Relaxed structures: I41/amd Sn(110) on P63/mmc C(0001)

3 cells of Sn(110) on 8 of C(0001), with [1-1-3] along [5-4-10]; the film is strained by +3.1% and +2.8% in the plane and −1.9% along its normal. The learned potential PET-MAD placed the film on the substrate, for up to three pairs of terminations. DFT then relaxed up to 6 Å on each side of the interface, with the rest of the substrate held and the rest of the film rigid, and the same atoms of each slab alone.

The interface (C64Sn18), relaxed in r2SCAN+rVV10:
82
Lattice="-1.228 6.3809 0 -6.14 -2.1269 0 0 0 38.4" pbc="T T F"
C -6.159 -0.713 7.274
C -3.703 -0.713 7.274
C -4.931 -0.005 7.274
C -2.475 -0.005 7.274
C -0.019 -0.005 7.274
C -4.931 1.413 7.274
C -2.475 1.413 7.274
C -6.159 2.122 7.274
C -3.703 2.122 7.274
C -1.247 2.122 7.274
C -6.159 3.54 7.274
C -3.703 3.54 7.274
C -1.247 3.54 7.274
C -4.931 4.249 7.274
C -2.475 4.249 7.274
C -2.475 5.667 7.274
C -4.918 -1.42 10.778
C -4.918 -0.002 10.778
C -2.462 -0.002 10.778
C -0.006 -0.002 10.778
C -6.146 0.707 10.778
C -3.69 0.707 10.778
C -1.234 0.707 10.778
C -6.146 2.125 10.778
C -3.69 2.125 10.778
C -1.234 2.125 10.778
C -4.918 2.834 10.778
C -2.462 2.834 10.778
C -4.918 4.252 10.778
C -2.462 4.252 10.778
C -3.69 4.961 10.778
C -1.234 4.961 10.778
C -6.17 -0.714 14.162
C -3.715 -0.711 14.161
C -4.944 -0.003 14.162
C -2.487 -0.003 14.162
C -0.031 -0.005 14.162
C -4.943 1.414 14.161
C -2.485 1.414 14.161
C -6.171 2.124 14.161
C -3.715 2.122 14.162
C -1.259 2.125 14.162
C -6.169 3.541 14.162
C -3.714 3.54 14.162
C -1.258 3.542 14.162
C -4.943 4.252 14.162
C -2.487 4.251 14.162
C -2.487 5.668 14.161
C -4.895 -1.463 17.533
C -4.894 -0.046 17.531
C -2.436 -0.045 17.53
C -6.122 0.665 17.531
C -3.667 0.663 17.529
C -1.209 0.665 17.528
C -6.121 2.083 17.532
C -3.666 2.08 17.53
C -1.209 2.082 17.531
C -4.893 2.792 17.532
C -2.439 2.79 17.529
C -7.35 4.208 17.528
C -4.892 4.21 17.533
C -2.438 4.208 17.53
C -3.665 4.919 17.531
C -1.211 4.918 17.532
Sn -3.242 0.185 21.169
Sn -1.613 3.01 21.172
Sn -6.111 3.739 21.156
Sn -5.748 -0.365 23.028
Sn -4.123 2.474 23.023
Sn -2.473 5.306 23.024
Sn -3.611 -1.017 25.171
Sn -1.978 1.815 25.168
Sn -6.48 2.525 25.174
Sn -0.296 0.249 27.181
Sn -4.799 0.958 27.181
Sn -3.162 3.794 27.181
Sn -2.555 0.6 29.268
Sn -0.918 3.436 29.268
Sn -5.42 4.145 29.268
Sn -5.587 -0.433 31.188
Sn -3.95 2.403 31.188
Sn -2.313 5.239 31.188

The strained slab of I41/amd Sn(110) alone (Sn18), relaxed in r2SCAN+rVV10:
18
Lattice="-1.228 6.3809 0 -6.14 -2.1269 0 0 0 23.04" pbc="T T F"
Sn -3.209 0.233 6.484
Sn -1.572 3.071 6.479
Sn -6.074 3.777 6.482
Sn -5.721 -0.323 8.336
Sn -4.08 2.513 8.337
Sn -2.444 5.348 8.338
Sn -3.597 -0.996 10.496
Sn -1.958 1.841 10.497
Sn -6.461 2.55 10.497
Sn -0.222 0.32 12.494
Sn -4.724 1.029 12.494
Sn -3.087 3.865 12.494
Sn -2.481 0.671 14.581
Sn -0.843 3.507 14.581
Sn -5.346 4.216 14.581
Sn -5.513 -0.362 16.501
Sn -3.876 2.474 16.501
Sn -2.238 5.31 16.501
